Relaxed structures: Pbam Bi2Al4O9(010) on Fm-3m CaF2(110)

1 cell of Bi2Al4O9(010) on 2 of CaF2(110), with [001] along [001]; the film is strained by −0.3% and −4.4% in the plane and +1.6% along its normal. The learned potential PET-MAD placed the film on the substrate, for up to three pairs of terminations. DFT then relaxed up to 6 Å on each side of the interface, with the rest of the substrate held and the rest of the film rigid, and the same atoms of each slab alone.

The interface (20 Al, 10 Bi, 20 Ca, 40 F and 45 O atoms), relaxed in r2SCAN+rVV10:
135
Lattice="0 5.4269 0 -7.6747 0 0 0 0 56" pbc="T T F"
F -7.672 1.426 7.436
F -3.835 1.426 7.436
F -7.671 4 7.444
F -3.834 4 7.444
Ca -5.753 2.713 7.624
Ca -1.916 2.713 7.624
Ca -7.673 0 9.295
Ca -3.836 0 9.295
F -5.754 1.349 9.398
F -1.917 1.349 9.398
F -5.754 4.078 9.4
F -1.916 4.078 9.4
F -7.673 1.355 11.282
F -3.836 1.355 11.282
Ca -5.755 2.713 11.318
Ca -1.918 2.713 11.318
F -7.674 4.071 11.283
F -3.836 4.071 11.283
Ca -3.837 0 13.212
Ca 0 0 13.212
F -5.756 1.357 13.212
F -1.919 1.357 13.212
F -5.756 4.07 13.212
F -1.919 4.07 13.212
F -3.837 1.357 15.13
F 0 1.357 15.13
Ca -5.756 2.713 15.13
Ca -1.919 2.713 15.13
F -3.837 4.07 15.13
F 0 4.07 15.13
Ca -3.837 0 17.049
Ca 0 0 17.049
F -5.756 1.357 17.049
F -1.919 1.357 17.049
F -5.756 4.07 17.049
F -1.919 4.07 17.049
F -3.837 1.357 18.968
F 0 1.357 18.968
Ca -5.756 2.713 18.968
Ca -1.919 2.713 18.968
F -3.837 4.07 18.968
F 0 4.07 18.968
Ca -3.817 0.008 20.834
Ca -0.008 0.008 20.917
F -5.769 1.36 20.878
F -1.894 1.37 20.901
F -5.766 4.082 20.874
F -1.896 4.075 20.892
F -3.83 1.396 22.715
F -3.821 4.071 22.719
Ca -5.777 2.731 22.757
F -7.658 1.368 22.877
Ca -1.872 2.739 22.891
F -7.665 4.103 22.868
Ca -3.757 0.029 24.461
F -5.676 4.139 24.631
F -1.982 1.346 24.74
F -5.666 1.353 24.687
F -1.971 4.155 24.737
Ca -0.063 0.051 24.914
Bi -5.712 2.815 26.695
O -7.107 4.28 26.994
O -7.187 1.458 27.068
Al -6.835 0.134 28.149
O -5.061 0.18 28.624
O -5.234 2.897 28.888
Al -4.233 1.515 29.606
Al -4.227 4.274 29.602
O -0.03 0.072 29.674
O -3.027 0.181 29.998
O -3.066 2.894 29.986
Al -1.412 0.162 30.714
Bi -6.883 2.916 30.789
O -5.176 1.534 31.174
O -5.175 4.258 31.173
O -1.312 1.527 31.852
O -1.324 4.244 31.87
Bi -2.929 2.879 32.162
Al -5.374 0.183 32.286
O -6.988 0.177 32.895
O -6.933 2.895 32.979
O -4.213 0.169 33.573
Al -0.376 1.494 33.575
Al -0.375 4.289 33.574
O -1.496 2.891 34.141
O -1.445 0.179 34.279
Al -3.074 0.176 34.891
Bi -5.463 2.899 34.944
O -7.087 1.536 35.264
O -7.087 4.238 35.271
O -3.252 1.536 35.999
O -3.248 4.239 35.998
Bi -1.626 2.892 36.32
Al -6.911 0.178 36.373
O -5.281 0.177 36.984
O -5.333 2.891 37.122
O -0.378 0.18 37.689
Al -4.215 1.494 37.688
Al -4.212 4.289 37.691
O -3.095 2.893 38.258
O -3.145 0.179 38.396
Al -1.516 0.179 39.008
Bi -6.801 2.89 39.062
O -5.181 1.544 39.385
O -5.176 4.247 39.381
O -1.339 1.544 40.112
O -1.34 4.248 40.118
Bi -2.964 2.887 40.436
Al -5.354 0.179 40.49
O -6.983 0.177 41.102
O -6.931 2.893 41.241
O -4.213 0.169 41.807
Al -0.376 1.494 41.809
Al -0.375 4.289 41.807
O -1.496 2.891 42.375
O -1.453 0.176 42.503
Al -3.071 0.205 43.135
Bi -5.443 2.842 43.166
O -7.066 4.21 43.444
O -7.114 1.515 43.526
O -3.316 1.561 44.246
O -3.286 4.267 44.254
Al -7.012 0.11 44.599
Bi -1.478 2.989 44.572
O -5.393 2.944 45.309
O -5.492 0.224 45.471
O -0.772 5.138 45.501
Al -4.281 1.572 45.809
Al -4.282 4.328 45.813
O -3.361 0.249 46.672
O -3.553 2.973 46.816
Al -1.589 0.189 46.969
O -1.028 1.81 47.287
O -1.407 4.584 48.35
Bi -2.292 2.797 48.543

The strained slab of Pbam Bi2Al4O9(010) alone (20 Al, 10 Bi and 45 O atoms), relaxed in r2SCAN+rVV10:
75
Lattice="0 5.4269 0 -7.6747 0 0 0 0 35.84" pbc="T T F"
Bi -6.079 2.839 7.062
O -7 4.61 7.257
O -7.361 1.847 8.288
Al -6.803 0.228 8.627
O -4.869 3.01 8.818
O -5.028 0.286 8.926
Al -4.115 1.607 9.797
Al -4.108 4.364 9.792
O -2.899 0.261 10.135
O -7.615 5.186 10.102
O -2.992 2.978 10.29
Al -1.375 0.153 11.008
Bi -6.898 3.023 11.032
O -5.077 1.597 11.363
O -5.098 4.306 11.357
O -1.278 1.559 12.083
O -1.335 4.257 12.168
Bi -2.943 2.882 12.436
Al -5.319 0.242 12.477
O -6.938 0.216 13.11
O -6.897 2.943 13.206
O -4.177 0.207 13.806
Al -0.34 1.533 13.808
Al -0.339 4.328 13.807
O -1.459 2.93 14.374
O -1.408 0.218 14.511
Al -3.038 0.214 15.124
Bi -5.426 2.937 15.177
O -7.05 1.575 15.497
O -7.051 4.276 15.504
O -3.216 1.574 16.232
O -3.211 4.277 16.23
Al -6.874 0.217 16.606
Bi -1.589 2.931 16.553
O -5.245 0.216 17.217
O -5.297 2.93 17.355
O -0.342 0.219 17.922
Al -4.179 1.533 17.921
Al -4.176 4.328 17.924
O -3.058 2.931 18.49
O -3.109 0.218 18.629
Al -1.48 0.218 19.241
Bi -6.765 2.929 19.295
O -5.145 1.583 19.618
O -5.139 4.286 19.613
O -1.303 1.583 20.345
O -1.304 4.287 20.351
Al -5.317 0.218 20.723
Bi -2.927 2.925 20.669
O -6.946 0.216 21.335
O -6.894 2.932 21.474
O -4.177 0.207 22.04
Al -0.34 1.533 22.042
Al -0.339 4.328 22.04
O -1.459 2.93 22.608
O -1.416 0.214 22.736
Al -3.035 0.244 23.367
Bi -5.406 2.881 23.399
O -7.029 4.249 23.677
O -7.077 1.554 23.758
O -3.28 1.599 24.479
O -3.25 4.306 24.487
Al -6.975 0.148 24.832
Bi -1.441 3.028 24.805
O -5.356 2.982 25.542
O -5.456 0.263 25.704
O -0.736 5.176 25.734
Al -4.244 1.611 26.042
Al -4.245 4.367 26.046
O -3.325 0.288 26.905
O -3.516 3.012 27.049
Al -1.552 0.228 27.201
O -0.992 1.848 27.519
O -1.371 4.623 28.583
Bi -2.256 2.835 28.776
